Relaxed structures from a DFT study of one Ir atom on free-standing pristine monolayer 1T-SnS2

They can include metastable forms and reference structures, such as a clean host or a free molecule. Learned potentials proposed many of the starting structures, and made any amorphous part.

A slab (IrS32Sn16, net moment 3 μB), relaxed in r2SCAN+rVV10:
49
Lattice="14.6204 0 0 -7.3102 12.6617 0 0 0 17" pbc="T T F"
S 1.061 2.72 6.868
S 11.728 2.72 6.868
S 6.394 11.947 6.865
S 4.588 2.651 7.074
S 8.201 2.651 7.074
S -0.915 5.834 7.112
S 2.732 5.813 7.126
S 6.395 5.827 7.115
S 10.057 5.813 7.126
S -2.744 8.951 7.113
S 0.912 8.951 7.113
S 4.556 8.969 7.132
S 8.233 8.969 7.132
S -4.54 12.11 7.069
S -0.916 12.123 7.073
S 2.709 12.11 7.069
Sn 13.705 1.569 7.618
Sn 2.798 1.567 8.515
Sn 6.394 1.57 8.545
Sn 9.991 1.567 8.516
Sn -2.74 4.769 8.587
Sn 0.908 4.77 8.588
Sn 4.57 4.757 8.573
Sn 8.219 4.757 8.574
Sn -4.56 7.917 8.601
Sn -0.916 7.919 8.592
Sn 2.729 7.918 8.601
Sn 6.394 7.93 8.598
Sn -6.361 11.077 8.579
Sn -2.726 11.068 8.558
Sn 0.895 11.068 8.558
Sn 4.53 11.077 8.579
S 4.605 0.517 10.011
S 8.183 0.517 10.011
S 2.738 3.66 10.004
S 6.394 3.685 10.017
S 10.052 3.66 10.004
S -0.916 10.024 10.04
S 6.395 10.074 10.039
S 1.126 0.522 10.135
S 11.663 0.522 10.135
Ir 13.705 1.46 10.095
S -0.916 3.718 10.097
S -2.743 6.879 10.069
S 0.912 6.88 10.069
S 4.567 6.86 10.051
S 8.222 6.86 10.051
S -4.546 10.017 10.053
S 2.715 10.017 10.053

A slab (IrS32Sn16, net moment 1 μB), relaxed in r2SCAN+rVV10:
49
Lattice="14.6204 0 0 -7.3102 12.6617 0 0 0 17" pbc="T T F"
S 6.394 12.135 6.334
S 0.932 2.675 6.469
S 4.608 2.663 6.53
S 8.181 2.663 6.53
S 11.856 2.675 6.469
S -0.916 5.796 6.516
S 2.749 5.799 6.538
S 6.394 5.757 6.53
S 10.04 5.799 6.538
S 4.547 8.934 6.47
S 8.242 8.933 6.47
S -2.751 8.974 6.516
S 0.919 8.974 6.516
S -4.529 12.135 6.469
S -0.916 12.146 6.538
S 2.698 12.135 6.47
Sn -0.916 1.608 7.793
Sn -6.377 11.068 7.793
Sn 4.546 11.068 7.795
Sn 2.806 1.622 7.946
Sn 9.983 1.622 7.947
Sn 6.394 7.837 7.947
Sn 6.395 1.572 8.029
Sn -2.737 4.759 7.993
Sn 0.905 4.76 7.994
Sn 4.556 4.755 8.029
Sn 8.232 4.755 8.029
Sn -4.559 7.915 7.994
Sn -0.916 7.915 7.982
Sn 2.727 7.916 7.993
Sn -2.738 11.069 7.994
Sn 0.906 11.069 7.993
S -0.916 3.673 9.41
S -4.59 10.035 9.411
S 2.757 10.035 9.411
S 0.731 0.424 9.459
S 12.06 0.424 9.461
S 4.579 0.508 9.475
S 8.209 0.508 9.475
S 2.728 3.715 9.475
S 6.394 3.694 9.48
S 10.061 3.715 9.475
S -2.749 6.856 9.457
S 0.917 6.856 9.457
S 4.542 6.858 9.475
S 8.246 6.858 9.475
S -0.916 10.031 9.457
S 6.395 10.236 9.461
Ir 6.396 12.136 10.666

A slab (IrS32Sn16, net moment 3 μB), relaxed in r2SCAN+rVV10:
49
Lattice="14.6204 0 0 -7.3102 12.6617 0 0 0 17" pbc="T T F"
S 1.06 2.726 6.868
S 11.718 2.731 6.865
S 6.393 11.963 6.869
S 4.574 2.627 7.128
S 8.219 2.628 7.133
S -0.919 5.843 7.069
S 2.765 5.815 7.077
S 6.417 5.792 7.118
S 10.059 5.812 7.133
S 4.57 8.942 7.078
S -2.756 8.978 7.115
S 0.904 8.974 7.076
S 8.236 8.97 7.128
S -4.542 12.118 7.115
S -0.929 12.142 7.115
S 2.704 12.118 7.069
Sn 13.695 1.589 7.62
Sn 0.929 4.808 8.517
Sn 2.73 7.92 8.549
Sn 4.525 11.036 8.517
Sn 2.759 1.569 8.589
Sn 6.395 1.572 8.603
Sn 10.032 1.551 8.579
Sn 4.579 4.746 8.578
Sn 8.238 4.74 8.598
Sn -2.723 4.782 8.582
Sn -4.56 7.92 8.603
Sn -0.915 7.935 8.56
Sn 6.403 7.906 8.577
Sn -6.375 11.071 8.591
Sn -2.736 11.076 8.597
Sn 0.895 11.069 8.561
S 2.711 3.707 10.005
S 10.096 3.667 10.038
S 0.923 6.898 10.014
S 4.562 6.862 10.022
S -0.913 10.023 10.044
S 2.712 9.996 10.014
S 6.369 10.042 10.006
S 11.765 0.344 10.135
S 0.938 0.515 10.1
S 4.588 0.517 10.071
S 8.206 0.509 10.054
Ir 13.6 1.643 10.096
S 6.399 3.692 10.053
S -0.811 3.881 10.135
S -2.734 6.884 10.055
S 8.227 6.856 10.053
S -4.55 10.012 10.071

A slab (IrS32Sn16, net moment 3 μB), relaxed in r2SCAN+rVV10:
49
Lattice="14.6204 0 0 -7.3102 12.6617 0 0 0 17" pbc="T T F"
S 0.916 2.665 6.047
S 8.222 8.929 6.049
S -4.549 12.126 6.049
S 6.37 12.12 6.045
S 8.223 2.639 6.089
S 4.602 2.659 6.056
S 11.843 2.658 6.052
S -0.916 5.813 6.078
S 2.743 5.814 6.082
S 6.396 5.803 6.086
S 10.049 5.803 6.084
S -2.737 8.965 6.078
S 0.914 8.972 6.085
S 4.561 8.965 6.083
S -0.907 12.135 6.083
S 2.733 12.134 6.085
Sn 2.797 1.618 7.47
Sn 13.649 1.617 7.465
Sn 0.912 4.75 7.536
Sn -2.741 4.761 7.549
Sn -4.559 7.91 7.548
Sn -0.913 7.917 7.546
Sn 8.222 11.013 7.463
Sn -2.744 11.081 7.537
Sn 4.569 11.08 7.54
Sn 6.405 1.578 7.555
Sn 10.042 1.578 7.555
Sn 8.223 4.749 7.552
Sn 4.566 4.762 7.553
Sn 2.738 7.917 7.55
Sn 6.385 7.91 7.551
Sn 0.913 11.078 7.551
S 0.908 0.526 8.886
S 4.569 0.529 9
S 8.223 0.531 9.021
S 11.879 0.532 9.001
S -0.919 3.696 8.995
S 2.742 3.698 8.999
S 6.393 3.694 9.011
S 10.053 3.695 9.009
S -2.745 6.859 9.014
S 0.911 6.855 9.009
S 4.57 6.859 9.018
S 8.224 6.861 9.008
S -4.571 10.02 8.995
S -0.92 10.027 9.01
S 2.745 10.028 9.013
S 6.397 10.02 8.998
Ir 0.875 0.515 10.955

A slab (IrS32Sn16, net moment 3 μB), relaxed in r2SCAN+rVV10:
49
Lattice="14.6204 0 0 -7.3102 12.6617 0 0 0 17" pbc="T T F"
S 0.927 3.101 5.941
S 4.912 2.75 6.464
S 2.825 6.002 6.7
S -1.064 5.812 6.793
Sn 2.711 1.939 6.947
S 6.453 5.917 6.928
S 0.927 9.008 6.937
S -4.472 12.081 6.864
S -0.853 12.063 6.944
S 8.185 2.584 7.008
S 9.98 5.804 6.967
S -2.787 8.907 6.96
S 4.666 9.067 7.131
S 11.805 2.517 7.155
S 2.783 12.15 7.168
S 8.193 9.17 7.272
S -0.164 0.292 7.925
Sn 0.915 4.729 7.878
Sn 4.552 4.793 8.161
Sn 6.276 1.519 8.369
Sn 11.821 4.628 8.372
Sn 8.164 4.701 8.428
Sn -0.901 7.845 8.351
Sn 2.739 7.924 8.374
Sn -2.671 10.998 8.398
Sn 10.067 7.807 8.5
Sn 0.911 11.064 8.493
Sn 9.985 1.619 8.556
Sn 6.368 7.888 8.582
Sn 4.511 11.09 8.818
Ir 2.024 0.482 8.957
Sn 8.27 10.812 9.144
S 2.648 3.419 9.186
S 0.936 6.672 9.657
S 4.287 0.41 9.772
S 6.187 3.654 9.758
S -0.796 3.848 9.832
S -2.69 6.717 9.845
S 8.044 0.52 9.942
Sn 13.673 1.446 9.897
S 4.477 6.729 9.855
S -0.891 9.908 9.882
S 9.944 3.733 9.969
S 8.186 6.773 9.958
S 2.639 9.912 10.027
S -4.327 9.77 10.099
S 6.392 9.851 10.347
S 11.487 0.568 10.488
S 1.054 0.721 11.059

A slab (IrS32Sn16, net moment 3 μB), relaxed in r2SCAN+rVV10:
49
Lattice="14.6204 0 0 -7.3102 12.6617 0 0 0 17" pbc="T T F"
S -4.712 11.939 5.942
S -0.526 12.095 6.514
S 4.57 2.814 6.654
S 0.667 2.896 6.901
S 8.323 2.752 6.974
S 2.775 5.891 7.042
S 1.017 8.932 7.031
S 11.851 2.756 7.118
S 6.485 5.934 7.145
Sn -2.71 11.217 7.106
S 2.917 12.145 7.059
S -0.97 5.947 7.154
S -2.864 8.815 7.168
S 4.775 9.01 7.242
S 6.674 12.254 7.227
S 10.024 5.992 7.344
S 8.313 9.244 7.814
Sn 2.692 1.854 7.856
Ir -5.683 12.183 8.042
Sn 6.45 1.573 8.185
Sn 4.594 4.776 8.417
Sn 0.976 11.045 8.446
Sn 10.051 1.6 8.507
Sn 0.894 4.858 8.499
Sn 13.633 1.666 8.601
Sn 8.222 4.739 8.627
Sn -2.757 4.819 8.649
Sn -0.86 8.037 8.628
Sn 2.797 7.963 8.571
Sn 4.685 11.145 8.631
Sn 6.41 7.871 8.839
Sn -4.574 7.934 9.122
S -3.497 12.374 9.075
S 2.768 3.495 9.728
S 8.179 0.514 9.834
S -0.845 10.147 9.845
S 6.295 3.597 9.87
S -0.872 3.757 10.039
S 0.981 6.86 10.033
S 2.777 10.079 9.993
S 0.811 0.583 10.135
S 11.816 0.601 10.056
S 10.035 3.657 10.064
S 4.509 6.747 10.071
Sn 8.251 10.725 10.051
S -2.595 6.853 10.207
S 8.136 6.663 10.301
S 6.05 9.914 10.536
S -4.586 9.564 11.058

A slab (IrS32Sn16, net moment 3 μB), relaxed in r2SCAN+rVV10:
49
Lattice="14.6204 0 0 -7.3102 12.6617 0 0 0 17" pbc="T T F"
S 0.87 2.654 6.67
S 6.355 12.143 6.748
S -4.392 12.228 6.749
S 11.764 2.689 6.781
S -0.946 5.798 6.777
S 0.933 8.963 6.788
S 2.737 12.149 6.815
S 8.157 2.654 6.898
S 2.804 5.766 6.855
S 6.399 5.789 6.937
S 9.989 5.824 6.878
S -2.787 8.935 6.853
S 4.63 8.939 6.881
S -0.903 12.172 6.878
S 8.229 9.072 7.136
S 4.451 2.565 7.153
Ir 1.043 0.367 7.81
Sn 0.902 4.678 8.179
Sn -0.898 7.895 8.239
Sn 10.004 1.577 8.304
Sn 13.508 1.741 8.255
Sn 11.848 4.783 8.279
Sn 2.742 7.903 8.278
Sn -2.737 11.059 8.288
Sn 0.93 11.066 8.264
Sn 4.608 11.113 8.262
Sn 6.414 1.576 8.421
Sn 4.58 4.749 8.418
Sn 8.212 4.737 8.404
Sn 6.389 7.874 8.417
Sn 10.063 7.866 8.395
Sn 2.9 1.651 9.058
Sn 8.256 10.831 9.058
S -0.938 3.724 9.741
S 0.904 6.813 9.685
S -0.892 9.991 9.721
S 2.76 10.031 9.72
S 8.264 0.493 9.804
S 11.861 0.557 9.754
S 10.071 3.681 9.79
S -2.697 6.826 9.778
S 4.538 6.858 9.838
S 6.412 3.689 9.9
S 8.229 6.826 9.887
S 4.745 0.4 10.027
S 2.676 3.872 9.99
S -4.358 9.889 10.025
S 6.224 9.938 10.018
S 0.949 0.496 10.33

A slab (IrS32Sn16, net moment 3 μB), relaxed in r2SCAN+rVV10:
49
Lattice="14.6204 0 0 -7.3102 12.6617 0 0 0 17" pbc="T T F"
S 0.911 1.462 6.775
S -0.996 5.873 6.82
S 2.82 5.874 6.821
S 4.624 2.647 6.906
S 8.223 2.64 6.93
S 11.821 2.646 6.907
S 6.42 5.886 6.854
S 10.024 5.885 6.853
S 8.222 9.288 6.906
S -4.147 12.078 6.905
S 5.971 12.077 6.908
S -2.696 9.029 6.992
S 0.913 9.007 7.002
S 4.519 9.029 6.995
Ir -6.399 11.651 6.955
S -0.855 12.145 7.055
S 2.679 12.144 7.057
Sn 0.912 4.776 8.27
Sn 4.586 4.778 8.297
Sn 8.222 4.799 8.32
Sn 11.858 4.779 8.297
Sn -4.578 7.991 8.323
Sn 6.402 7.991 8.325
Sn 2.853 1.52 8.412
Sn 13.592 1.518 8.415
Sn 6.426 1.626 8.441
Sn 10.018 1.626 8.443
Sn -0.914 7.887 8.392
Sn 2.737 7.887 8.395
Sn 0.911 11.106 8.525
Sn -2.635 11.07 8.58
Sn 4.458 11.07 8.583
Sn -6.398 11.182 9.406
S -0.96 3.652 9.747
S 2.781 3.651 9.747
S 6.401 3.782 9.821
S 10.044 3.783 9.821
S 0.911 6.774 9.818
S -2.769 6.863 9.808
S 4.593 6.863 9.81
S 8.223 6.949 9.771
S 4.631 0.571 9.975
S 8.221 0.593 9.962
S 11.812 0.571 9.977
S -0.865 9.958 9.983
S 2.687 9.958 9.985
S -4.441 9.943 10.127
S 6.266 9.942 10.129
S 0.912 0.768 10.225

A slab (IrS32Sn16, net moment 3 μB), relaxed in r2SCAN+rVV10:
49
Lattice="14.6204 0 0 -7.3102 12.6617 0 0 0 17" pbc="T T F"
S 6.23 12.041 6.565
S 11.849 2.619 6.834
S 0.865 8.943 6.8
S 4.54 8.879 6.812
S 8.19 8.956 6.835
S 2.647 12.158 6.811
S 1.049 2.619 6.905
S 8.241 2.653 6.918
S -0.911 5.779 6.855
S 2.743 5.764 6.886
S 6.415 5.815 6.919
S 10.051 5.806 6.904
S -2.764 8.987 6.855
S -0.95 12.159 6.886
S -4.52 12.265 6.905
S 4.572 2.643 7.002
Sn -0.876 1.584 8.043
Sn -6.379 11.115 8.043
Sn 4.459 11.018 8.165
Sn -0.927 7.909 8.293
Sn 2.691 7.885 8.291
Sn 0.861 11.053 8.29
Sn 6.445 1.592 8.408
Sn 10.071 1.564 8.356
Sn 0.913 4.748 8.372
Sn -2.718 4.761 8.358
Sn 4.599 4.79 8.408
Sn 8.241 4.761 8.388
Sn -4.548 7.931 8.359
Sn 6.388 7.944 8.358
Sn -2.744 11.082 8.372
Sn 2.822 1.632 8.569
S -0.919 3.632 9.73
S 2.644 9.971 9.701
S -4.626 10.054 9.73
S 8.286 0.495 9.818
S 10.095 3.678 9.817
S -2.729 6.868 9.806
S 0.876 6.854 9.788
S 4.569 6.933 9.819
S 8.23 6.907 9.818
S -0.938 9.998 9.788
Ir 6.873 12.411 9.774
S 11.776 0.254 9.884
S 4.713 0.496 9.9
S 6.442 3.722 9.866
S 2.783 3.839 9.9
S 6.105 10.076 9.886
S 1.353 0.784 10.435

A slab (IrS32Sn16, net moment 3 μB), relaxed in r2SCAN+rVV10:
49
Lattice="14.6204 0 0 -7.3102 12.6617 0 0 0 17" pbc="T T F"
S 6.422 12.165 6.67
S 11.708 2.724 6.977
S 1.126 2.775 6.967
S 8.158 8.793 7.006
S -4.394 12.264 6.966
S -0.907 5.839 7.107
S -2.725 8.975 7.095
S 2.786 5.84 7.218
S 10.021 5.807 7.155
S 0.935 8.983 7.21
S -0.873 12.169 7.192
S 8.244 2.631 7.273
S 4.592 2.673 7.272
S 6.386 5.852 7.309
S 4.543 8.946 7.265
S 2.728 12.102 7.25
Sn -0.88 1.831 7.934
Sn -6.238 11.014 7.936
Sn -2.747 4.79 8.576
Sn 0.926 4.797 8.599
Sn -4.557 7.915 8.575
Sn -0.925 7.927 8.592
Sn -2.724 11.088 8.572
Sn 2.747 1.605 8.707
Sn 6.413 1.597 8.729
Sn 10.091 1.55 8.734
Sn 8.225 4.761 8.714
Sn 2.711 7.881 8.722
Sn 0.866 11.087 8.695
Sn 4.585 4.77 8.754
Sn 6.384 7.986 8.818
Sn 4.371 10.925 8.764
Ir 6.534 12.3 9.191
S -4.686 10.098 9.841
S -0.909 3.593 9.857
S 4.58 0.491 10.116
S 2.696 3.73 10.14
S 10.112 3.725 10.111
S 0.85 6.838 10.118
S -2.74 6.875 10.057
S 8.288 6.897 10.138
S -0.982 10.011 10.098
S 8.219 0.517 10.182
S 6.416 3.701 10.204
S 4.538 6.864 10.221
S 2.62 9.971 10.225
S 1.094 0.442 10.253
S 11.837 0.521 10.25
S 6.356 10.011 10.33

A slab (IrS32Sn16, net moment 3 μB), relaxed in r2SCAN+rVV10:
49
Lattice="14.6204 0 0 -7.3102 12.6617 0 0 0 17" pbc="T T F"
S -4.423 12.034 6.564
S 4.58 2.611 6.834
S -2.731 8.872 6.805
S 0.945 8.936 6.799
S 8.238 8.95 6.832
S -0.837 12.151 6.81
S 0.758 2.612 6.904
S 8.188 2.644 6.918
S -0.934 5.756 6.883
S 2.72 5.773 6.854
S 6.377 5.798 6.902
S 10.013 5.805 6.913
S 4.573 8.981 6.856
S 2.759 12.151 6.887
S 6.331 12.257 6.91
S 11.856 2.634 7.001
Sn 2.683 1.577 8.04
Sn 8.19 11.105 8.05
Sn -2.653 11.011 8.158
Sn -4.579 7.934 8.348
Sn -0.882 7.878 8.287
Sn 2.736 7.902 8.293
Sn 0.947 11.046 8.29
Sn 6.358 1.556 8.356
Sn 9.983 1.584 8.408
Sn 0.895 4.742 8.37
Sn 4.526 4.754 8.357
Sn 8.187 4.752 8.386
Sn 11.829 4.782 8.404
Sn 6.357 7.923 8.357
Sn 4.553 11.076 8.374
Sn 13.606 1.626 8.57
S 2.726 3.627 9.728
S -0.838 9.962 9.698
S 6.435 10.045 9.732
S 8.142 0.487 9.819
S 6.334 3.671 9.816
S 0.931 6.848 9.786
S -2.763 6.926 9.813
S 4.539 6.86 9.805
S 8.201 6.899 9.814
S 2.747 9.99 9.789
Ir -5.064 12.41 9.777
S 4.653 0.244 9.883
S 11.715 0.49 9.902
S 9.987 3.715 9.864
S -0.977 3.834 9.898
S -4.3 10.068 9.876
S 0.456 0.783 10.436

A slab (IrS32Sn16, net moment 3 μB), relaxed in r2SCAN+rVV10:
49
Lattice="14.6204 0 0 -7.3102 12.6617 0 0 0 17" pbc="T T F"
S -4.131 11.877 6.566
S 0.621 2.584 7.116
S -2.704 8.822 7.103
S 0.954 8.94 7.135
S -0.772 12.166 7.102
S 6.289 12.404 7.116
Ir 1.387 0.246 7.228
S 8.195 2.665 7.214
S -0.918 5.728 7.181
S 2.743 5.753 7.183
S 6.404 5.794 7.197
S 10.009 5.808 7.215
S 4.608 8.984 7.184
S 2.799 12.166 7.183
S 4.508 2.607 7.271
S 11.776 2.691 7.299
S 8.214 9.028 7.274
Sn -2.665 11.03 8.432
Sn 6.39 1.579 8.631
Sn 0.9 4.717 8.644
Sn 4.585 4.73 8.644
Sn -0.889 7.871 8.593
Sn 2.754 7.9 8.612
Sn 6.414 7.899 8.645
Sn 10.046 7.913 8.633
Sn 0.958 11.069 8.594
Sn 4.583 11.097 8.645
Sn 9.994 1.608 8.71
Sn 8.207 4.753 8.71
Sn 11.824 4.776 8.71
Sn 13.593 1.642 8.834
Sn 2.755 1.546 8.957
Sn -6.364 11.076 8.961
S -0.915 10.018 9.999
S 4.614 0.397 10.097
S 8.184 0.502 10.116
S 6.37 3.675 10.147
S 0.928 6.847 10.081
S -2.744 6.897 10.116
S 4.563 6.855 10.098
S 8.221 6.882 10.148
S -4.437 10.042 10.098
S 2.753 10.008 10.082
S 11.781 0.504 10.189
S 2.702 3.704 10.165
S 9.999 3.718 10.201
S -0.947 3.781 10.188
S 6.36 10.042 10.168
S 0.744 0.62 10.434

A slab (IrS32Sn16, net moment 3 μB), relaxed in r2SCAN+rVV10:
49
Lattice="14.6204 0 0 -7.3102 12.6617 0 0 0 17" pbc="T T F"
S 6.52 12.221 6.683
S 8.229 8.711 7.006
S -4.357 12.273 7.028
S 4.528 8.808 7.14
S -2.712 8.946 7.188
S 0.911 8.961 7.246
S 2.614 12.212 7.157
S 0.9 2.702 7.316
S 11.873 2.696 7.323
S -0.913 5.792 7.303
S 2.738 5.769 7.304
S 10.05 5.757 7.279
S -0.895 12.165 7.252
S 8.242 2.64 7.372
S 4.546 2.65 7.366
S 6.382 5.816 7.376
Sn -6.129 10.915 7.947
Sn 4.289 10.916 8.364
Sn -4.554 7.886 8.657
Sn -0.92 7.92 8.7
Sn 2.715 7.864 8.722
Sn -2.706 11.076 8.656
Sn 0.863 11.084 8.712
Sn 2.682 1.565 8.814
Sn 6.392 1.594 8.805
Sn 10.101 1.575 8.842
Sn -0.926 1.876 8.837
Sn 4.568 4.743 8.834
Sn 0.935 4.794 8.794
Sn 8.215 4.75 8.822
Sn 11.845 4.802 8.786
Sn 6.389 7.97 8.823
Ir 6.477 11.978 8.996
S -4.671 10.095 9.906
S 2.761 10.042 10.1
S 4.556 0.477 10.197
S 8.222 0.487 10.23
S -2.759 6.93 10.197
S 0.899 6.909 10.224
S 4.525 6.872 10.24
S 8.272 6.89 10.207
S -0.936 10.018 10.174
S 0.903 0.533 10.291
S 11.892 0.529 10.298
S 2.714 3.692 10.276
S 6.394 3.684 10.294
S 10.064 3.716 10.278
S -0.927 3.836 10.315
S 6.443 9.95 10.317

A slab (IrS32Sn16, net moment 3 μB), relaxed in r2SCAN+rVV10:
49
Lattice="14.6204 0 0 -7.3102 12.6617 0 0 0 17" pbc="T T F"
S 4.577 2.654 6.948
S 11.837 2.653 6.948
S 6.38 5.792 6.934
S 10.034 5.791 6.934
S 8.209 8.951 6.905
Ir -6.416 11.21 6.905
S -4.373 12.147 6.866
S 6.164 12.151 6.863
S 0.896 2.597 6.962
S 8.207 2.648 6.961
S -0.931 5.81 6.951
S 2.725 5.81 6.951
S -2.761 9.01 6.998
S 0.897 8.986 6.984
S 4.555 9.011 6.998
S -0.892 12.155 6.99
S 2.685 12.154 6.99
Sn 2.762 1.594 8.421
Sn 6.397 1.604 8.443
Sn 10.017 1.604 8.442
Sn 13.653 1.594 8.421
Sn 0.897 4.741 8.405
Sn 4.562 4.753 8.401
Sn 8.207 4.752 8.409
Sn 11.851 4.753 8.4
Sn -0.928 7.914 8.427
Sn 2.723 7.914 8.427
Sn 6.384 7.902 8.416
Sn 10.031 7.901 8.416
Sn -2.699 11.105 8.485
Sn 0.897 11.102 8.456
Sn 4.493 11.105 8.485
Sn 8.207 11.103 9.383
S 8.207 0.548 9.928
S 4.582 0.561 9.932
S 11.832 0.561 9.932
S -0.942 3.701 9.869
S 2.735 3.701 9.869
S 6.38 3.719 9.889
S 10.034 3.719 9.889
S 0.897 6.844 9.886
S 8.207 6.837 9.891
S -2.765 6.857 9.876
S 4.56 6.858 9.877
S -0.91 10.02 9.927
S 2.704 10.02 9.927
S 0.896 0.724 10.137
S -4.437 9.952 10.134
S 6.23 9.953 10.134
